Relaxed structures: amorphous Zn56In28Sn11Al5 oxide

A learned potential made each cell by melting and quenching, and DFT then relaxed it at 0 K.

A cell of the glass, with its volume free (Al2In12O55Sn5Zn24), relaxed in r2SCAN+rVV10:
98
Lattice="10.6997 0 0 0 10.6997 0 0 0 10.6997" pbc="T T T"
Zn 3.52 9.166 0
Zn 1.482 3.535 0.15
O 9.381 4.725 0.173
O 8.154 2.281 0.255
Sn 2.128 6.569 0.268
O 5.367 8.587 0.458
In 8.917 8.877 0.465
O 2.304 10.578 0.677
O 6.213 4.553 0.882
O 0.054 7.491 0.87
Zn 3.371 1.412 1
In 5.971 6.634 1.05
O 10.287 10.371 1.273
O 5.367 0.961 1.398
Zn 7.961 4.052 1.365
O 1.567 5.029 1.548
Zn 10.368 5.693 1.537
O 2.721 7.99 1.512
In 9.542 1.602 1.62
O 3.871 3.203 1.743
Zn 5.852 9.796 2.059
In 1.018 9.015 2.159
O 7.789 9.571 2.18
O 4.42 6.236 2.549
Zn 3.162 4.762 2.688
Sn 5.44 2.495 2.763
O 7.523 2.58 2.833
O 7.313 6.453 2.871
O 0.175 2.356 2.973
O 9.56 4.911 3.122
O 4.37 9.244 3.081
Al 3.734 7.655 3.392
O 10.004 8.284 3.702
O 1.579 10.15 3.843
O 2.072 7.447 3.987
O 4.226 1.568 4.099
Zn 5.788 5.929 4.062
Sn 8.328 9.625 4.094
O 5.502 3.979 4.16
Sn 8.852 6.551 4.249
Zn 3.482 10.443 4.24
Zn 0.531 0.934 4.303
Sn 0.246 3.855 4.352
O 2.242 4.403 4.37
O 6.554 10.381 4.604
In 7.485 3.54 4.72
O 9.521 0.244 4.953
O 4.716 7.25 4.959
Zn 0.815 8.668 5.005
Zn 3.163 2.849 5.29
O 7.906 8.048 5.261
O 10.531 5.72 5.381
Zn 1.968 6.194 5.373
O 1.239 2.283 5.516
O 9.384 3.201 5.484
O 7.615 5.455 5.626
Zn 5.441 0.934 5.722
In 5.882 8.714 5.935
O 4.176 10.07 6.072
O 6.934 2.167 6.228
Zn 8.716 1.409 6.259
O 4.203 2.247 6.798
Zn 9.349 4.836 6.803
O 1.364 8.641 6.766
O 2.289 5.667 7.138
Zn 0.679 1.926 7.329
Zn 6.673 5.755 7.448
Zn 2.852 9.611 7.416
O 7.044 9.752 7.457
Zn 5.903 3.083 7.557
O 5.606 7.398 7.771
O 0.108 3.724 7.908
O 9.504 1.353 8.039
O 1.786 0.597 8.222
O 5.146 4.729 8.219
Al 0.924 5.247 8.155
O 8.068 4.593 8.295
In 3.818 6.416 8.32
O 10.279 6.396 8.256
Zn 0.492 8.107 8.362
Zn 8.623 10.329 8.374
In 3.786 1.297 8.588
O 4.21 9.961 8.964
In 6.176 8.931 9.205
O 5.641 2.175 9.308
O 2.352 7.829 9.344
O 10.133 9.409 9.326
In 9.285 3.088 9.353
Zn 8.814 6.069 9.538
O 1.647 5.099 9.701
In 0.728 0.225 10.026
O 3.055 2.599 10.075
O 7.608 10.242 10.114
In 4.737 3.933 10.265
O 7.642 7.35 10.339
O 4.091 5.993 10.441
Zn 6.649 1.13 10.569
O 0.151 2.163 10.622

A cell of the glass, with its volume free (Al2In12O56Sn5Zn25), relaxed in r2SCAN+rVV10:
100
Lattice="10.7749 0 0 0 10.7749 0 0 0 10.7749" pbc="T T T"
Zn 6.16 2.53 0.081
O 0.545 10.338 0.091
O 7.933 7.809 0.278
Zn 5.569 9.996 0.438
In 9.113 0.169 0.462
Sn 8.906 3.462 0.648
Zn 3.384 3.612 0.571
O 7.136 4.474 0.572
O 10.247 1.927 0.943
O 2.604 7.754 0.873
In 1.221 6.018 1.007
Sn 6.581 6.423 0.982
O 3.698 10.29 0.981
O 2.219 2.12 1.142
Zn 9.753 7.913 1.101
O 7.094 10.756 1.366
O 10.273 4.619 1.606
O 5.633 8.274 1.573
O 4.974 2.588 1.678
O 2.298 4.654 2.228
O 9.343 9.579 2.175
Zn 7.394 8.857 2.295
In 3.637 1.152 2.394
O 7.907 2.637 2.362
In 0.866 3.092 2.534
O 5.508 5.517 2.528
O 0.229 7.171 2.522
Zn 3.922 8.591 2.482
O 7.919 6.661 2.596
Zn 6.263 3.717 2.672
Zn 6.914 0.968 2.986
Zn 3.725 5.294 3.26
In 9.697 5.861 3.532
O 3.594 10.261 3.717
O 3.442 7.187 3.816
O 2.231 2.015 3.862
Zn 8.722 3.014 4.097
O 10.417 3.895 4.103
Zn 6.661 6.097 4.087
In 1.48 7.685 4.171
O 7.466 9.521 4.178
O 0.595 9.559 4.223
Sn 9.449 9.995 4.235
O 5.72 1.418 4.37
Zn 1.837 0.208 4.467
O 9.33 1.17 4.498
O 7.122 4.091 4.656
O 4.143 4.537 5.027
O 0.312 6.289 5.212
O 8.472 6.713 5.163
Zn 4.625 0.152 5.362
Zn 3.039 2.991 5.377
O 5.977 6.83 5.783
In 6.033 2.83 6.016
Zn 0.12 4.448 5.994
In 3.963 6.447 5.999
In 7.368 8.416 5.976
O 2.291 7.757 6.25
O 9.2 9.559 6.296
O 1.87 0.291 6.351
Zn 9.136 1.635 6.366
O 1.621 3.434 6.579
In 7.935 5.369 6.625
O 4.256 1.927 6.666
O 9.213 3.654 6.664
O 4.349 9.639 6.721
Zn 0.399 7.229 6.951
O 7.356 1.545 7.195
Zn 1.149 1.73 7.42
Sn 2.425 9.452 7.359
O 6.639 4.144 7.663
O 10.221 0.995 7.823
O 3.807 5.604 7.907
O 6.84 8.929 7.902
Al 9.966 10.04 7.878
O 0.471 5.6 7.986
O 0.53 8.9 7.973
O 8.738 6.607 8.179
In 2.145 4.45 8.393
Zn 7.218 0.175 8.52
Zn 8.244 3.025 8.455
Zn 5.054 9.096 8.465
In 3.954 1.5 8.712
Zn 5.371 4.85 8.893
O 2.541 10.742 8.996
O 1.971 2.471 9.079
O 3.32 8.372 9.052
Al 9.965 5.799 9.179
Zn 7.991 8.08 9.2
O 8.837 9.992 9.295
O 5.476 0.089 9.443
O 9.45 4.172 9.605
O 4.682 3.167 9.76
Zn 3.618 6.702 9.994
O 5.514 6.399 10.063
O 7.898 1.98 10.211
O 2.531 5.123 10.364
Zn 1.047 1.476 10.491
O 10.577 6.838 10.46
Sn 2.284 9.444 10.58

A cell of the glass, with its volume free (Al2In12O55Sn5Zn24), relaxed in r2SCAN+rVV10:
98
Lattice="10.7116 0 0 0 10.7116 0 0 0 10.7116" pbc="T T T"
O 1.223 0.226 0.136
Zn 10.013 3.025 0.259
O 6.929 7.836 0.313
O 1.216 2.826 0.382
Al 2.546 1.544 0.554
O 7.609 5.189 0.606
O 9.631 6.956 0.571
Zn 5.122 10.033 0.574
O 4.599 6.154 0.67
In 7.781 1.407 0.858
Zn 0.679 7.331 1.055
O 8.813 10.033 1.076
O 6.162 2.822 1.225
O 3.562 0.278 1.499
Zn 0.032 10.166 1.481
O 3.508 2.866 1.581
O 1.821 5.788 1.562
O 8.976 2.884 1.867
Zn 1.907 3.921 1.867
Zn 8.342 6.809 2.017
Zn 5.146 7.241 2.137
O 1.253 8.727 2.289
O 5.558 9.178 2.349
In 7.239 4.254 2.486
In 4.976 1.795 2.671
O 7.091 0.856 2.824
In 7.587 9.517 2.905
O 6.611 6.38 3.108
In 3.454 9.627 3.106
O 8.96 5.18 3.384
Zn 2.31 6.215 3.35
O 9.096 8.136 3.351
O 10.384 10.596 3.381
O 1.188 3.089 3.47
Zn 10.06 3.664 3.451
O 3.737 7.507 3.545
Zn 0.597 1.338 4.016
O 6.446 3.099 4.14
Sn 0.265 8.797 4.13
O 4.323 0.589 4.177
O 0.493 6.746 4.433
Sn 7.727 1.477 4.672
Zn 9.071 6.551 4.687
O 9.509 2.255 4.776
O 2.179 9.318 4.798
O 2.627 5.083 4.94
Zn 6.118 7.091 4.888
O 7.558 10.182 4.982
Zn 2.465 3.182 5.151
Zn 3.434 7.86 5.486
Zn 5.376 10.645 5.65
O 1.671 1.467 5.673
O 7.903 7.412 5.89
O 5.18 8.599 5.889
Sn 1.124 5.779 6.109
O 10.541 9.013 6.094
In 6.038 3.562 6.234
O 5.615 5.594 6.182
O 6.58 1.493 6.385
O 0.192 4.075 6.425
Zn 2.086 10.381 6.383
Zn 10.662 2.148 6.532
O 3.926 3.326 6.724
In 8.603 9.428 6.678
O 2.511 7.016 6.963
O 4.011 0.011 7.137
O 9.4 0.751 7.235
O 7.878 3.71 7.264
Zn 6.989 6.598 7.349
O 10.404 6.451 7.367
Zn 9.397 4.773 7.666
In 4.049 5.384 7.699
In 3.192 1.765 7.911
Zn 8.088 1.968 8.027
In 5.021 9.064 8.063
In 0.619 8.067 8.196
O 7.129 9.212 8.16
O 1.54 9.956 8.2
O 1.117 2.124 8.282
O 5.294 6.995 8.458
In 10.661 0.487 9.025
O 2.534 5.07 9.049
O 7.951 6.216 8.952
O 9.684 9.244 9.054
O 5.4 4.426 9.223
Zn 1.207 3.792 9.283
O 10.057 4.493 9.63
O 9.021 1.685 9.826
O 3.651 1.792 9.883
O 4.18 9.143 9.917
Sn 6.155 6.112 10.115
O 1.595 7.723 10.056
Sn 7.94 9.241 10.055
Zn 2.373 9.539 10.053
Al 8.988 5.71 10.275
O 6.649 0.092 10.402
Zn 2.859 6.26 10.548
Zn 4.742 3.287 10.615

A cell of the glass, with its volume free (Al3In13O57Sn4Zn25), relaxed in r2SCAN+rVV10:
102
Lattice="10.879 0 0 0 10.879 0 0 0 10.879" pbc="T T T"
O 2.699 5.025 0.089
In 3.581 9.189 0.314
Zn 9.62 10.778 0.298
O 9.234 1.779 0.588
In 4.6 5.902 0.621
In 9.432 7.641 0.626
Zn 1.403 0.408 0.848
Zn 5.31 1.472 0.776
O 1.496 2.339 1.046
Sn 1.525 6.36 1.037
O 7.834 10.046 1.044
Zn 7.315 4.21 1.169
In 10.484 3.265 1.34
Zn 7.775 0.965 1.778
O 6.596 2.481 1.868
O 10.838 10.529 1.918
O 3.262 6.932 1.979
O 2.638 10.028 1.978
O 5.835 5.076 2.141
O 0.097 7.459 2.131
O 0.702 4.875 2.28
O 4.182 1.445 2.422
O 8.332 6.967 2.42
O 8.847 4.151 2.453
Zn 2.539 2.615 2.578
Zn 1.087 8.98 2.76
Zn 9.924 5.811 2.991
Al 3.303 0.161 3.265
In 5.331 3.16 3.375
O 8.529 1.221 3.533
O 3.395 3.988 3.562
Zn 3.595 5.977 3.629
O 10.725 2.644 3.672
Zn 6.893 5.976 3.657
Zn 8.719 8.236 3.728
In 10.687 0.48 3.841
O 1.986 1.131 3.937
Sn 8.797 3.139 4.26
O 5.231 6.692 4.441
In 1.161 4.192 4.47
O 9.309 9.743 4.539
O 3.985 10.042 4.505
O 1.087 9.369 4.636
O 6.993 4.105 4.677
O 2.057 6.013 4.776
Zn 7.644 0.173 4.89
O 5.681 1.791 4.92
O 9.875 4.858 4.913
Zn 5.022 8.509 4.892
O 7.984 6.946 5.194
O 6.402 9.771 5.626
O 10.573 7.393 5.747
Al 10.56 9.25 5.919
Zn 2.543 9.632 5.943
Zn 4.906 0.343 5.975
O 10.834 0.362 6.035
Zn 1.65 1.406 5.959
O 8.281 2.033 6.006
Al 9.374 6.182 5.989
O 1.511 3.254 6.27
Zn 5.097 6.059 6.304
Sn 6.394 2.942 6.446
In 1.701 7.032 6.474
Zn 7.48 8.395 6.505
O 3.803 7.781 6.578
O 3.069 0.406 6.816
O 4.763 4.241 6.78
O 9.097 9.365 7.087
Zn 9.359 0.723 7.15
O 1.054 8.93 7.227
Zn 2.904 3.913 7.372
O 6.384 6.996 7.521
O 5.535 1.409 7.568
O 9.324 5.769 7.745
O 1.632 5.563 7.975
O 7.268 3.775 8.052
In 4.95 8.213 8.455
In 3.433 0.661 8.866
O 8.625 0.766 8.863
Sn 10.817 5.193 8.938
Zn 8.584 9.133 8.897
O 6.582 9.529 8.878
Zn 6.569 0.54 8.958
O 3.359 2.799 8.992
In 7.378 5.747 9.004
O 3.341 9.338 8.962
Zn 5.264 3.419 9.149
In 1.138 9.208 9.248
In 8.428 2.668 9.651
O 1.548 0.291 9.834
O 0.055 3.434 9.788
O 5.503 5.202 9.807
O 6.379 2.125 10.117
O 7.963 7.514 10.064
O 10.095 9.217 10.16
Zn 2.051 3.302 10.303
O 8.406 4.571 10.495
O 4.545 0.108 10.619
O 10.775 6.23 10.607
O 5.114 7.867 10.733
O 1.865 8.061 10.832
Zn 6.712 8.963 10.86

A cell of the glass, with its volume free (Al2In12O55Sn5Zn24), relaxed in r2SCAN+rVV10:
98
Lattice="10.6727 0 0 0 10.6727 0 0 0 10.6727" pbc="T T T"
Zn 0.392 3.122 0.235
Al 8.612 5.39 0.375
O 1.85 4.456 0.464
Zn 5.334 5.898 0.476
Sn 6.42 2.949 0.661
O 1.399 7.536 0.723
O 4.302 7.562 0.706
O 6.388 9.7 0.742
O 9.138 9.272 0.789
O 7.155 6.326 1.083
Zn 7.409 8.193 1.427
O 1.419 10.395 1.368
Zn 4.8 0.018 1.517
O 9.82 5.952 1.642
O 5.212 4.292 1.651
O 7.938 3.886 1.765
In 1.262 5.772 1.941
O 5.736 1.639 2.182
O 0.345 2.901 2.19
Zn 1.559 8.72 2.318
Zn 0.938 1.065 2.46
Zn 9.14 2.817 2.706
Zn 4.305 7.879 2.652
Zn 9.333 9.71 2.658
In 6.733 5.15 3.015
O 2.521 7.192 3.13
O 8.964 0.873 3.223
Zn 4.427 2.838 3.202
O 4.297 9.775 3.183
Zn 7.055 0.755 3.271
Zn 9.4 6.83 3.293
O 7.874 8.484 3.271
O 2.865 4.052 3.453
O 10.591 8.516 3.584
O 5.395 6.663 3.699
O 0.553 5.494 4.045
Sn 1.03 3.545 4.193
O 1.056 1.486 4.284
Zn 4.175 5.282 4.347
O 5.686 3.865 4.445
O 8.068 5.924 4.438
O 9.615 3.22 4.659
O 3.99 1.608 4.811
Zn 6.836 7.734 4.755
Zn 1.845 6.739 4.876
Zn 9.803 1.3 5.047
O 6.506 0.58 5.068
Sn 4.537 10.355 5.124
In 10.012 8.713 5.628
Zn 2.249 1.283 5.795
O 5.386 8.704 5.821
In 8.654 4.64 6.013
O 3.315 5.915 6.031
In 5.639 2.534 6.108
O 1.842 3.233 6.103
O 1.156 7.954 6.127
O 8.046 8.649 6.159
O 10.353 0.017 6.268
O 2.823 10.199 6.3
Al 2.908 4.436 6.93
O 9.506 6.358 6.912
Zn 4.774 7.168 6.918
In 6.997 10.292 6.957
O 5.202 0.733 7.244
O 7.275 3.457 7.166
O 4.403 3.684 7.412
O 6.417 6.327 7.39
O 9.911 3.637 7.524
Sn 2.065 8.794 7.637
In 8.036 7.48 8.046
O 8.196 0.914 8.133
Zn 0.948 2.703 8.067
Zn 10.191 0.19 8.197
O 1.853 4.555 8.335
Zn 5.921 4.711 8.334
O 3.774 8.102 8.359
In 10.613 5.531 8.517
O 6.668 9.1 8.725
O 9.308 9.162 8.722
O 1.216 7.225 8.797
Zn 4.334 1.155 8.861
Sn 8.574 2.822 8.912
O 1.177 9.941 8.961
O 2.469 1.913 9.11
O 10.429 1.791 9.451
O 4.309 5.556 9.554
O 9.066 6.643 9.737
In 3.303 3.761 9.858
O 7.201 4.268 9.853
In 5.01 8.863 9.921
Zn 2.778 6.832 10.018
In 7.955 10.365 10.045
O 4.967 2.529 10.07
O 9.712 4.229 10.13
In 10.519 8.258 10.198
Zn 2.021 0.366 10.303
O 3.948 10.576 10.42
O 7.861 1.726 10.624

A cell of the glass, with its volume free (Al2In12O55Sn5Zn24), relaxed in r2SCAN+rVV10:
98
Lattice="10.6806 0 0 0 10.6806 0 0 0 10.6806" pbc="T T T"
O 2.415 2.304 0.021
Al 5.78 3.648 0.242
O 4.182 4.782 0.29
O 4.658 10.333 0.33
O 10.219 1.963 0.491
Zn 7.346 6.409 0.485
O 7.295 2.677 0.68
Zn 1.016 6.542 0.745
Sn 3.155 9.141 0.747
O 7.348 10.405 0.71
O 4.811 2.314 1.075
Al 10.54 3.637 1.12
O 6.37 4.86 1.606
O 8.402 7.448 1.701
O 10.238 9.783 1.754
O 9.309 4.633 1.949
In 5.913 0.655 1.951
O 4.383 7.961 2.004
In 3.027 2.881 2.061
In 4.547 5.891 2.061
Zn 8.346 9.353 2.064
O 2.187 10.102 2.144
In 0.022 1.047 2.514
O 0.914 3.093 2.467
Sn 7.706 3.414 2.52
O 0.584 6.928 2.515
O 8.902 1.837 3.037
O 2.986 4.806 3.021
Sn 9.344 6.443 3.168
O 6.315 2.11 3.415
In 0.878 8.888 3.384
O 4.867 10.342 3.433
O 7.61 9.978 3.733
Zn 3.008 0.062 3.941
O 3.273 2.045 3.929
Zn 1.182 4.465 3.948
Sn 4.784 8.448 3.962
O 4.984 6.428 4.153
O 0.874 0.283 4.252
O 7.664 6.775 4.32
O 7.863 4.058 4.378
O 2.817 8.571 4.422
O 9.973 8.118 4.534
O 10.297 5.423 4.647
In 7.868 1.135 4.77
Zn 4.957 2.418 4.83
Zn 3.485 5.347 4.908
In 7.937 8.603 5.278
Zn 1.764 1.683 5.424
In 6.537 5.338 5.377
O 1.198 3.459 5.703
O 4.733 4.119 5.773
O 2.05 6.206 5.838
O 5.689 8.839 5.759
O 9.467 1.916 5.944
O 3.163 0.263 5.993
In 9.546 3.954 5.964
O 6.279 1.645 6.195
Zn 2.66 7.996 6.238
In 10.553 7.02 6.286
O 8.441 10.248 6.502
In 5.227 0.021 6.915
O 7.736 4.374 6.946
Zn 1.738 4.705 7.099
O 8.545 7.442 7.096
O 0.959 8.615 7.2
O 5.756 6.127 7.324
O 10.553 5.256 7.517
Sn 9.592 0.785 7.608
Zn 4.747 4.415 7.734
Zn 5.353 7.924 7.661
Zn 6.973 2.79 7.825
In 2.317 10.368 7.851
O 3.476 8.401 7.965
O 0.817 1.173 8.063
Zn 7.564 5.952 8.116
Zn 8.241 9.002 8.196
O 6.343 9.473 8.342
O 4.009 0.804 8.396
O 3.042 5.092 8.477
O 8.414 1.92 8.695
Zn 1.666 7.863 8.913
O 5.621 3.379 9.142
O 9.403 10.138 9.23
Zn 10.027 5.613 9.363
Zn 4.228 6.384 9.701
O 8.208 5.439 9.791
O 0.057 7.395 9.92
Zn 0.971 1.196 10.049
Zn 2.493 4.106 10.02
O 1.739 9.92 10.01
Zn 4.15 1.45 10.1
O 5.844 7.316 10.205
Zn 6.153 9.252 10.273
Zn 8.375 1.25 10.513
O 2.711 7.335 10.627
Zn 10.454 9.216 10.575
O 0.7 4.707 10.674
